Relaxed structures from a DFT study of an O vacancy near the interface of GeO2 on Ge(001)

They can include metastable forms and reference structures, such as a clean host or a free molecule. Learned potentials proposed many of the starting structures, and made any amorphous part.

A reaction's end (Ge124H8O62), relaxed in r2SCAN:
194
Lattice="11.3532 0 0 0 11.3532 0 0.4811 -0.3806 28.5721" pbc="T T T"
O 5 4.817 0.119
H 4.327 9.309 0.059
O 5.772 0.577 0.569
O 3.151 2.821 0.832
O 8.575 8.228 0.791
H 11.139 5.42 1.01
Ge 7.195 1.359 1.314
Ge 2.027 7.429 1.284
Ge 9.757 9.473 1.317
Ge 1.97 1.641 1.466
Ge 4.272 4.02 1.523
Ge 10.177 4.356 1.533
Ge 3.856 9.171 1.488
Ge 7.449 7.11 1.661
Ge 0.193 8.395 2.657
Ge 3.055 11.175 2.726
Ge 8.595 11.187 2.653
Ge 0.176 2.75 2.764
Ge 5.911 2.783 2.837
Ge 2.94 5.633 2.752
Ge 5.731 8.356 2.856
Ge 8.742 5.597 3.029
Ge 10.065 1.262 4.092
Ge 4.492 1.254 4.171
Ge 1.55 4.198 4.2
Ge 1.519 9.874 4.155
Ge 7.183 9.859 4.176
Ge 7.259 4.168 4.317
Ge 4.395 6.909 4.278
Ge 10.217 7.047 4.269
Ge 3.022 2.727 5.538
Ge 8.708 2.691 5.605
Ge 2.961 8.423 5.585
Ge 8.678 8.46 5.571
Ge 0.112 11.255 5.592
Ge 5.815 5.547 5.712
Ge 0.202 5.587 5.69
Ge 5.857 11.256 5.67
Ge 1.573 1.332 6.969
Ge 10.104 4.141 7.034
Ge 7.274 7.029 7.011
Ge 4.401 9.822 7.022
Ge 10.068 9.848 7.048
Ge 7.289 1.313 7.065
Ge 4.399 4.105 7.068
Ge 1.608 7.008 7.079
Ge 2.982 -0.087 8.402
Ge 0.187 2.734 8.437
Ge 8.673 5.588 8.413
Ge 5.844 8.421 8.442
Ge 8.684 -0.095 8.497
Ge 5.852 2.719 8.468
Ge 3.015 5.569 8.482
Ge 0.146 8.415 8.453
Ge 7.267 4.188 9.843
Ge 1.589 9.842 9.835
Ge 4.402 1.304 9.852
Ge 10.132 1.329 9.881
Ge 1.583 4.143 9.886
Ge 4.455 6.992 9.881
Ge 10.074 6.985 9.867
Ge 7.242 9.837 9.893
Ge 8.712 2.802 11.243
Ge 0.199 -0.114 11.276
Ge 5.791 -0.105 11.288
Ge 3.026 2.732 11.299
Ge 5.856 5.563 11.301
Ge 11.497 5.563 11.275
Ge 3.023 8.442 11.254
Ge 8.661 8.405 11.301
Ge 7.225 1.407 12.578
Ge 1.594 7.001 12.622
Ge 1.631 1.277 12.707
Ge 4.436 4.159 12.74
Ge 10.108 4.167 12.748
Ge 7.236 6.986 12.737
Ge 10.128 9.823 12.679
Ge 4.391 9.84 12.757
Ge 8.648 -0.01 13.907
Ge 5.875 2.733 14.146
Ge 11.577 2.691 14.09
Ge 2.971 5.607 14.082
Ge 11.58 8.379 14.09
Ge 3.004 -0.098 14.24
Ge 8.689 5.619 14.163
Ge 5.779 8.388 14.161
Ge 7.31 9.897 15.318
Ge 10.088 1.262 15.412
Ge 1.625 4.134 15.493
Ge 4.532 1.267 15.632
Ge 7.272 4.19 15.575
Ge 4.254 7.033 15.627
Ge 10.183 6.992 15.564
Ge 1.547 9.792 15.642
Ge 9.151 8.969 16.578
Ge 10.936 10.758 16.744
Ge 8.981 2.921 16.79
Ge 6.023 -0.201 16.93
Ge 3.347 3.031 16.882
Ge 11.373 5.311 16.896
Ge 5.637 5.477 16.881
Ge 2.912 8.467 17.244
O 10.128 4.134 17.345
O 4.501 4.248 17.491
H 6.907 0.667 17.825
O 8.288 8.819 18.134
H 0.636 5.715 18.216
O 6.365 6.411 18.21
O 8.561 2.135 18.33
O 11.23 0.01 18.398
O 2.619 2.404 18.37
Ge 4.664 9.736 18.39
O 1.972 7.692 18.61
O 10.558 7.52 19.291
O 3.783 10.995 19.29
O 6.765 3.85 19.515
Ge 9.103 8.463 19.64
O 5.412 8.711 19.644
Ge 8.284 2.997 19.819
Ge 6.324 7.223 19.763
Ge 0.773 8.232 19.799
Ge 11.283 10.49 19.924
Ge 2.665 2.982 20.015
O 9.634 4.022 20.215
O 3.87 4.227 20.227
O 1.133 3.743 20.323
O 9.634 9.964 20.38
O 7.895 7.553 20.482
Ge 5.54 4.372 20.677
Ge 3.961 0.228 20.92
O 0.569 0.303 21.033
O 5.733 6.083 20.97
O 2.98 1.655 21.102
O 8.059 1.866 21.126
O 5.633 0.615 21.265
Ge 11.021 3.827 21.261
H 3.794 6.965 21.464
H 3.124 7.283 21.466
O 1.023 7.68 21.458
O 3.466 10.258 21.935
Ge 6.583 1.851 22.061
O 5.858 3.446 22.125
O 10.982 5.267 22.205
O 10.794 2.512 22.371
Ge 11.423 0.905 22.594
O 5.68 8.421 22.593
Ge 11.722 6.719 22.77
O 10.196 -0.158 23.188
Ge 4.417 9.511 23.192
O 10.368 7.51 23.592
O 1.394 0.927 23.732
O 7.002 1.503 23.701
O 3.416 2.889 23.679
O 7.661 6.386 23.734
Ge 6.094 7.18 23.79
O 1.678 6.311 23.867
O 4.648 6.154 23.979
H 3.916 3.604 24.091
O 3.228 8.662 24.145
O 5.048 10.841 24.136
Ge 3.161 6.964 24.546
Ge 6.601 0.084 24.627
Ge 2.107 2.247 24.628
Ge 9.195 6.692 24.627
O 7.965 10.345 24.56
Ge 9.579 -0.315 24.823
O 0.911 3.503 24.836
O 9.995 5.219 25.134
O 6.027 8.249 25.192
H 9.572 0.981 25.608
O 10.454 9.743 25.584
Ge 11.217 4.291 25.976
O 2.766 1.579 26.104
O 8.718 7.604 26.055
O 6.472 0.658 26.276
O 3.071 6.708 26.277
O 1.683 10.212 26.464
Ge 7.08 8.006 26.552
O 10.377 2.99 26.809
O 11.803 7.729 26.936
Ge 11.525 9.448 26.9
Ge 2.652 0.156 27.094
O 0.864 5.088 27.184
O 6.365 6.604 27.303
Ge 1.729 6.616 27.424
O 4.207 10.771 27.418
O 6.911 9.453 27.521
Ge 5.945 10.938 27.54
O 8.11 4.348 27.658
Ge 9.346 3.219 28.22
Ge 6.94 5.406 28.449
O 10.812 9.925 28.431
O 8.596 1.646 28.524
O 1.789 0.595 28.55

A reaction's end (Ge124H8O62), relaxed in r2SCAN:
194
Lattice="11.3532 0 0 0 11.3532 0 0.4811 -0.3806 28.5721" pbc="T T T"
O 5.027 4.847 0.101
H 4.398 9.265 0.061
O 5.815 0.57 0.596
O 3.185 2.841 0.814
O 8.582 8.237 0.787
H 11.175 5.431 1.048
Ge 7.235 1.386 1.31
Ge 2.036 7.451 1.263
Ge 9.765 9.487 1.295
Ge 1.978 1.667 1.41
Ge 4.3 4.045 1.506
Ge 10.202 4.358 1.527
Ge 3.881 9.17 1.479
Ge 7.461 7.118 1.662
Ge 0.205 8.409 2.643
Ge 8.621 11.2 2.649
Ge 2.953 5.646 2.736
Ge 3.062 11.187 2.679
Ge 0.198 2.749 2.758
Ge 5.932 2.8 2.828
Ge 5.746 8.359 2.866
Ge 8.755 5.594 3.021
Ge 4.501 1.259 4.146
Ge 10.093 1.261 4.096
Ge 1.541 9.884 4.14
Ge 1.571 4.202 4.192
Ge 7.205 9.864 4.173
Ge 7.278 4.169 4.322
Ge 4.408 6.907 4.279
Ge 10.232 7.049 4.258
Ge 3.04 2.726 5.535
Ge 8.727 2.688 5.608
Ge 2.976 8.424 5.582
Ge 8.696 8.458 5.572
Ge 0.136 11.251 5.598
Ge 5.828 5.543 5.718
Ge 0.218 5.587 5.686
Ge 5.866 11.259 5.658
Ge 1.596 1.329 6.978
Ge 10.123 4.136 7.038
Ge 7.292 7.023 7.017
Ge 4.421 9.819 7.022
Ge 7.303 1.305 7.067
Ge 4.416 4.096 7.077
Ge 1.626 7.004 7.081
Ge 10.09 9.839 7.055
Ge 3.006 -0.096 8.412
Ge 0.201 2.726 8.448
Ge 8.691 5.577 8.423
Ge 5.861 8.413 8.45
Ge 8.697 -0.107 8.505
Ge 5.868 2.707 8.48
Ge 3.027 5.559 8.493
Ge 0.168 8.405 8.467
Ge 4.426 1.285 9.874
Ge 10.147 1.314 9.897
Ge 1.598 4.128 9.906
Ge 7.286 4.171 9.858
Ge 4.47 6.982 9.892
Ge 10.1 6.964 9.881
Ge 1.611 9.836 9.85
Ge 7.263 9.818 9.91
Ge 0.218 -0.127 11.3
Ge 5.816 -0.127 11.317
Ge 3.033 2.701 11.318
Ge 8.727 2.782 11.268
Ge 5.868 5.543 11.312
Ge 11.514 5.542 11.307
Ge 3.041 8.433 11.274
Ge 8.69 8.383 11.313
Ge 7.258 1.376 12.617
Ge 1.611 6.996 12.646
Ge 4.442 4.13 12.745
Ge 7.267 6.956 12.74
Ge 10.156 9.798 12.702
Ge 1.639 1.257 12.756
Ge 10.125 4.134 12.786
Ge 4.405 9.828 12.792
Ge 8.701 -0.036 13.951
Ge 2.985 5.584 14.087
Ge 0.245 8.361 14.136
Ge 5.865 2.694 14.157
Ge 11.589 2.667 14.16
Ge 8.694 5.58 14.191
Ge 5.829 8.367 14.155
Ge 3 -0.131 14.3
Ge 7.346 9.87 15.337
Ge 10.146 1.186 15.509
Ge 1.637 4.148 15.539
Ge 7.279 4.115 15.583
Ge 4.344 6.972 15.587
Ge 10.189 6.957 15.589
Ge 4.525 1.259 15.681
Ge 1.577 9.73 15.736
Ge 9.175 8.93 16.611
Ge 8.958 2.834 16.821
Ge 3.34 3.049 16.938
Ge 5.674 5.413 16.893
Ge 10.969 10.678 16.911
Ge 6.027 11.113 16.926
Ge 11.339 5.271 16.956
Ge 3 8.303 17.213
O 10.094 4.07 17.327
O 4.49 4.263 17.573
H 6.9 0.595 17.861
O 6.463 6.38 18.162
O 8.331 8.745 18.165
H 0.462 5.635 18.342
O 8.527 2.084 18.385
O 2.479 2.482 18.379
O 2.069 7.303 18.434
Ge 4.703 9.661 18.371
O 11.258 -0.198 18.608
O 3.867 10.975 19.239
O 10.775 7.934 19.335
O 6.66 3.779 19.53
O 5.53 8.693 19.62
H 1.698 9.547 19.558
Ge 6.412 7.182 19.719
Ge 1.149 8.149 19.724
Ge 9.148 8.531 19.695
Ge 8.203 2.969 19.851
Ge 2.514 2.931 20.066
O 9.507 4.066 20.197
Ge 10.847 10.935 20.303
O 3.783 4.09 20.358
O 8.004 7.444 20.449
O 1.039 3.752 20.463
O 9.294 10.097 20.462
Ge 5.462 4.369 20.689
Ge 3.89 0.211 20.875
O 5.637 6.096 20.872
O 10.865 1.195 20.982
O 2.655 1.44 20.977
H 0.506 10.181 21.141
O 7.99 1.901 21.215
O 5.489 0.791 21.26
Ge 10.874 4.031 21.277
O 1.33 7.72 21.428
O 10.88 5.673 21.804
O 3.463 10.21 21.882
Ge 6.494 1.928 22.123
O 5.857 3.559 22.196
O 5.667 8.403 22.566
Ge 10.959 1.416 22.73
Ge 0.453 6.837 22.678
O 10.62 3.126 22.759
Ge 4.389 9.474 23.16
O 9.814 0.297 23.374
O 3.344 2.767 23.481
O 1.084 1.1 23.624
O 10.479 7.631 23.569
O 7.725 6.462 23.687
O 6.871 1.524 23.757
H 3.904 3.466 23.84
O 1.698 6.247 23.769
Ge 6.116 7.181 23.769
O 4.676 6.136 23.943
O 3.198 8.605 24.093
O 4.975 10.806 24.129
Ge 2.059 2.236 24.533
Ge 3.163 6.905 24.501
Ge 9.274 6.787 24.562
Ge 6.494 0.089 24.662
O 7.872 10.359 24.688
Ge 9.435 -0.208 25.012
O 1.111 3.631 24.963
O 10.088 5.305 25.038
O 6.021 8.238 25.176
O 10.541 9.887 25.484
O 2.811 1.424 25.888
H 9.351 0.929 26.002
Ge 11.241 4.356 25.961
O 8.768 7.701 25.988
O 3.033 6.653 26.228
O 6.345 0.692 26.299
Ge 7.117 8.043 26.51
O 1.737 10.135 26.531
O 10.367 3.036 26.733
O 11.774 7.741 26.847
Ge 11.513 9.462 26.853
Ge 2.652 0.156 27.06
O 0.779 5.151 27.251
O 6.44 6.624 27.265
Ge 1.704 6.653 27.4
O 6.916 9.476 27.496
O 4.18 10.798 27.538
O 8.147 4.378 27.647
Ge 5.925 10.945 27.578
Ge 9.383 3.244 28.189
Ge 6.972 5.431 28.435
O 10.769 9.926 28.375
O 1.767 0.746 28.452
O 8.617 1.675 28.503

A reaction's end (Ge124H8O62), relaxed in r2SCAN:
194
Lattice="11.3532 0 0 0 11.3532 0 0.4811 -0.3806 28.5721" pbc="T T T"
O 4.987 4.835 0.114
H 4.33 9.294 0.055
O 5.781 0.552 0.581
O 3.154 2.815 0.827
O 8.578 8.222 0.783
H 11.139 5.409 0.998
Ge 7.203 1.349 1.313
Ge 2.026 7.42 1.284
Ge 9.762 9.464 1.315
Ge 1.97 1.637 1.461
Ge 4.273 4.019 1.516
Ge 10.177 4.347 1.527
Ge 3.855 9.162 1.484
Ge 7.448 7.106 1.649
Ge 0.193 8.384 2.656
Ge 3.054 11.167 2.718
Ge 8.599 11.177 2.652
Ge 0.175 2.743 2.76
Ge 5.914 2.777 2.827
Ge 2.939 5.624 2.752
Ge 5.731 8.348 2.851
Ge 8.74 5.59 3.019
Ge 10.067 1.252 4.09
Ge 4.493 1.246 4.162
Ge 1.549 4.188 4.198
Ge 7.184 9.848 4.173
Ge 1.52 9.865 4.15
Ge 7.26 4.159 4.31
Ge 4.396 6.9 4.275
Ge 10.214 7.036 4.265
Ge 3.022 2.715 5.533
Ge 8.706 2.681 5.6
Ge 2.96 8.412 5.581
Ge 8.677 8.447 5.568
Ge 0.112 11.242 5.589
Ge 5.814 5.535 5.707
Ge 0.198 5.575 5.687
Ge 5.855 11.247 5.663
Ge 1.573 1.318 6.965
Ge 10.102 4.128 7.031
Ge 7.273 7.015 7.009
Ge 4.399 9.813 7.017
Ge 10.067 9.835 7.044
Ge 7.287 1.302 7.061
Ge 4.398 4.092 7.064
Ge 1.605 6.996 7.075
Ge 2.981 -0.1 8.402
Ge 0.184 2.716 8.43
Ge 8.67 5.572 8.412
Ge 5.841 8.409 8.436
Ge 8.68 -0.109 8.491
Ge 5.849 2.706 8.466
Ge 3.011 5.554 8.477
Ge 0.143 8.4 8.451
Ge 7.265 4.171 9.845
Ge 1.585 9.829 9.832
Ge 4.4 1.291 9.854
Ge 10.128 1.312 9.876
Ge 1.581 4.122 9.879
Ge 4.451 6.979 9.873
Ge 10.071 6.968 9.866
Ge 7.238 9.824 9.887
Ge 8.71 2.78 11.244
Ge 3.02 8.427 11.248
Ge 0.192 -0.13 11.274
Ge 5.791 -0.118 11.287
Ge 3.02 2.717 11.303
Ge 11.493 5.534 11.267
Ge 5.85 5.55 11.295
Ge 8.653 8.39 11.295
Ge 7.228 1.386 12.587
Ge 1.593 6.972 12.602
Ge 1.623 1.257 12.71
Ge 4.434 4.148 12.737
Ge 7.23 6.972 12.733
Ge 10.117 9.808 12.675
Ge 10.106 4.14 12.751
Ge 4.388 9.827 12.751
Ge 8.645 -0.032 13.928
Ge 5.874 2.724 14.144
Ge 11.57 2.664 14.106
Ge 2.971 5.598 14.079
Ge 11.563 8.335 14.056
Ge 2.995 -0.123 14.236
Ge 8.678 5.594 14.152
Ge 5.773 8.375 14.157
Ge 7.296 9.873 15.336
Ge 10.081 1.238 15.447
Ge 1.625 4.126 15.487
Ge 10.17 6.964 15.544
Ge 4.523 1.274 15.625
Ge 7.269 4.183 15.583
Ge 4.252 7.03 15.627
Ge 1.517 9.73 15.605
Ge 9.137 8.924 16.585
Ge 10.914 10.695 16.742
Ge 8.972 2.917 16.815
Ge 6.011 -0.194 16.927
Ge 3.357 3.057 16.891
Ge 11.37 5.298 16.885
Ge 5.641 5.49 16.89
H 2.269 0.221 17.032
Ge 2.908 8.465 17.245
O 10.142 4.113 17.36
O 4.51 4.263 17.511
H 2.3 0.503 17.721
H 6.909 0.669 17.814
H 0.637 5.729 18.195
O 6.33 6.445 18.224
O 8.332 8.737 18.163
O 11.2 -0.093 18.413
O 8.514 2.178 18.368
O 2.611 2.49 18.395
Ge 4.646 9.768 18.403
O 1.984 7.673 18.61
O 3.799 11.031 19.329
O 10.59 7.435 19.412
O 6.744 3.932 19.571
Ge 9.125 8.389 19.683
O 5.415 8.758 19.652
Ge 6.293 7.252 19.779
Ge 8.253 3.054 19.853
Ge 0.82 8.17 19.853
Ge 2.649 3.033 20.047
Ge 11.283 10.42 19.955
O 9.613 4.07 20.242
O 1.106 3.779 20.327
O 3.843 4.274 20.28
O 9.643 9.894 20.427
O 7.874 7.519 20.507
Ge 5.51 4.44 20.73
O 0.573 0.263 21.031
Ge 3.945 0.269 20.959
O 5.632 6.161 20.994
O 2.937 1.682 21.113
O 8.027 1.928 21.163
O 5.605 0.682 21.317
Ge 11.003 3.839 21.276
O 1.216 7.542 21.459
O 3.449 10.297 21.972
Ge 6.557 1.918 22.106
O 5.842 3.518 22.178
O 10.78 2.489 22.342
O 10.992 5.247 22.269
Ge 11.428 0.894 22.581
O 5.654 8.451 22.578
Ge 0.431 6.692 22.784
O 10.202 -0.163 23.188
Ge 4.408 9.537 23.216
O 10.422 7.52 23.57
O 1.399 0.926 23.72
O 6.978 1.552 23.742
O 3.411 2.895 23.678
O 7.686 6.428 23.684
Ge 6.105 7.2 23.754
O 1.705 6.284 23.919
O 4.664 6.167 23.961
H 3.918 3.6 24.098
O 3.221 8.661 24.148
O 5.045 10.856 24.171
Ge 6.598 0.113 24.646
Ge 2.101 2.247 24.623
Ge 9.22 6.715 24.591
Ge 3.189 6.965 24.569
O 7.962 10.376 24.557
Ge 9.583 -0.3 24.822
O 0.89 3.489 24.821
O 9.993 5.238 25.132
O 6.036 8.254 25.168
H 9.588 0.999 25.601
O 10.449 9.755 25.589
Ge 11.215 4.3 25.964
O 8.729 7.624 26.018
O 2.768 1.58 26.096
O 6.476 0.667 26.302
O 3.106 6.72 26.301
Ge 7.09 8.006 26.525
O 1.686 10.217 26.456
O 10.374 3 26.8
O 0.466 7.729 26.916
Ge 11.532 9.448 26.894
Ge 2.653 0.16 27.09
O 0.881 5.087 27.162
O 6.385 6.594 27.267
Ge 1.739 6.617 27.421
O 4.205 10.773 27.426
O 6.909 9.442 27.508
Ge 5.945 10.929 27.548
O 8.097 4.328 27.659
Ge 9.345 3.211 28.215
Ge 6.938 5.405 28.435
O 10.826 9.915 28.432
O 1.785 0.602 28.542
O 8.605 1.632 28.52

A reaction's end (Ge124H8O62), relaxed in r2SCAN:
194
Lattice="11.3532 0 0 0 11.3532 0 0.4811 -0.3806 28.5721" pbc="T T T"
O 5.05 4.748 0.087
H 4.363 9.231 0.058
O 5.768 0.539 0.615
O 3.169 2.798 0.801
O 8.577 8.204 0.772
H 11.144 5.393 1.003
Ge 7.199 1.354 1.317
Ge 2.028 7.432 1.305
Ge 9.749 9.464 1.284
Ge 1.973 1.628 1.428
Ge 4.288 3.995 1.5
Ge 10.188 4.332 1.542
Ge 3.875 9.147 1.486
Ge 7.463 7.09 1.665
Ge 0.191 8.4 2.648
Ge 8.61 11.178 2.636
Ge 2.958 5.612 2.73
Ge 3.066 11.162 2.692
Ge 0.196 2.726 2.756
Ge 5.919 2.774 2.837
Ge 5.748 8.335 2.855
Ge 8.757 5.579 3.03
Ge 10.086 1.239 4.081
Ge 1.538 9.867 4.139
Ge 4.502 1.233 4.153
Ge 1.574 4.177 4.183
Ge 7.205 9.84 4.161
Ge 7.276 4.149 4.315
Ge 4.414 6.88 4.265
Ge 10.234 7.034 4.259
Ge 3.044 2.707 5.524
Ge 8.731 2.67 5.593
Ge 2.983 8.402 5.561
Ge 8.697 8.443 5.561
Ge 0.134 11.239 5.584
Ge 5.876 11.235 5.647
Ge 5.834 5.526 5.707
Ge 0.228 5.57 5.67
Ge 1.598 1.314 6.956
Ge 7.312 1.285 7.045
Ge 10.134 4.12 7.016
Ge 7.299 7.007 7
Ge 4.429 9.796 7.001
Ge 10.093 9.825 7.034
Ge 4.422 4.079 7.058
Ge 1.64 6.985 7.057
Ge 3.012 -0.112 8.376
Ge 0.218 2.717 8.425
Ge 5.878 2.687 8.447
Ge 8.707 5.566 8.395
Ge 0.181 8.391 8.427
Ge 5.872 8.399 8.43
Ge 3.041 5.546 8.469
Ge 8.709 11.235 8.482
Ge 4.423 1.274 9.832
Ge 7.299 4.154 9.81
Ge 10.123 6.962 9.841
Ge 1.623 9.819 9.808
Ge 10.164 1.305 9.862
Ge 1.616 4.122 9.883
Ge 4.482 6.969 9.865
Ge 7.275 9.811 9.882
Ge 8.748 2.776 11.219
Ge 3.046 8.422 11.237
Ge 0.246 -0.133 11.253
Ge 5.804 -0.139 11.267
Ge 3.064 2.707 11.291
Ge 5.894 5.525 11.26
Ge 11.534 5.548 11.271
Ge 8.721 8.38 11.272
Ge 7.257 1.367 12.533
Ge 1.662 6.955 12.627
Ge 1.665 1.247 12.707
Ge 4.477 4.138 12.718
Ge 10.149 4.132 12.73
Ge 7.299 6.945 12.665
Ge 4.438 9.784 12.748
Ge 10.195 9.801 12.663
Ge 8.677 -0.045 13.861
Ge 0.251 2.669 14.096
Ge 5.944 2.721 14.104
Ge 3.106 5.639 14.095
Ge 8.706 5.57 14.126
Ge 5.794 8.241 14.091
Ge 0.277 8.336 14.098
Ge 3.043 -0.133 14.237
Ge 7.328 9.788 15.179
Ge 10.011 1.317 15.4
Ge 1.688 4.145 15.443
Ge 10.195 6.944 15.526
Ge 4.582 1.277 15.575
Ge 7.255 4.22 15.588
Ge 4.147 7.249 15.677
Ge 1.518 9.817 15.668
Ge 9.134 8.909 16.523
Ge 10.807 10.761 16.645
Ge 3.393 3.039 16.846
Ge 5.545 5.558 16.772
Ge 6.124 11.128 16.755
Ge 8.972 2.991 16.858
Ge 11.431 5.307 16.857
O 10.226 4.113 17.394
O 4.492 4.284 17.497
H 7.062 0.598 17.64
Ge 2.512 9.364 17.873
O 6.443 6.341 18.13
O 8.352 8.812 18.144
H 0.68 5.83 18.155
O 2.643 2.32 18.29
O 10.801 0.028 18.371
O 8.571 2.237 18.441
Ge 4.836 9.84 18.351
H 1.887 10.539 18.676
O 1.944 7.951 18.928
O 4.505 -0.034 19.302
O 6.645 3.847 19.588
O 10.553 7.612 19.587
O 5.473 8.699 19.552
Ge 6.249 7.146 19.658
Ge 8.987 8.425 19.706
Ge 8.212 3.107 19.903
Ge 2.551 2.815 19.952
Ge 10.68 10.914 20.005
O 0.939 3.451 20.138
Ge 0.75 8.171 20.153
H 0.611 9.829 20.186
O 9.506 4.21 20.333
O 3.726 4.043 20.356
O 7.814 7.413 20.457
O 9.34 9.949 20.554
Ge 5.391 4.38 20.707
O 5.436 6.118 20.829
Ge 4.09 0.273 20.949
O 11.246 0.812 21.015
O 2.768 1.413 20.98
Ge 11.007 3.961 21.194
O 8.039 2.012 21.266
O 5.579 0.792 21.668
O 11.474 5.54 21.721
O 1.105 8.001 21.833
O 3.592 10.186 21.804
O 5.859 3.651 22.242
Ge 6.593 2.058 22.263
O 10.762 2.947 22.6
O 5.692 8.364 22.612
Ge 11.128 1.247 22.725
Ge 0.404 6.767 22.902
Ge 4.444 9.494 23.167
O 9.897 0.223 23.351
O 3.383 2.788 23.558
O 10.259 7.405 23.55
O 1.218 0.999 23.671
O 7.611 6.301 23.801
Ge 6.062 7.138 23.835
O 6.983 1.643 23.898
H 3.875 3.545 23.902
O 4.596 6.139 24.009
O 1.631 6.321 24.054
O 3.216 8.657 24.092
O 5.01 10.816 24.169
Ge 2.104 2.208 24.588
Ge 3.16 6.996 24.628
Ge 6.517 0.152 24.689
Ge 9.147 6.622 24.677
O 7.872 10.39 24.66
O 1.034 3.54 24.927
Ge 9.464 -0.26 24.991
O 10.066 5.186 25.086
O 5.999 8.217 25.224
O 10.484 9.763 25.47
H 9.457 0.891 25.972
O 2.83 1.446 25.977
Ge 11.261 4.285 26.018
O 8.707 7.595 26.069
O 6.351 0.682 26.346
O 3.094 6.794 26.36
O 1.671 10.164 26.461
Ge 7.062 7.996 26.581
O 10.405 2.976 26.815
Ge 11.487 9.427 26.85
O 11.77 7.709 26.888
Ge 2.639 0.113 27.077
O 0.873 5.109 27.225
O 6.367 6.584 27.321
Ge 1.714 6.652 27.468
O 6.917 9.457 27.524
O 4.164 10.714 27.493
O 8.168 4.377 27.631
Ge 5.902 10.913 27.594
Ge 9.357 3.208 28.225
O 10.742 9.912 28.36
O 1.761 0.649 28.489
O 8.56 1.652 28.497
Ge 6.964 5.377 28.455
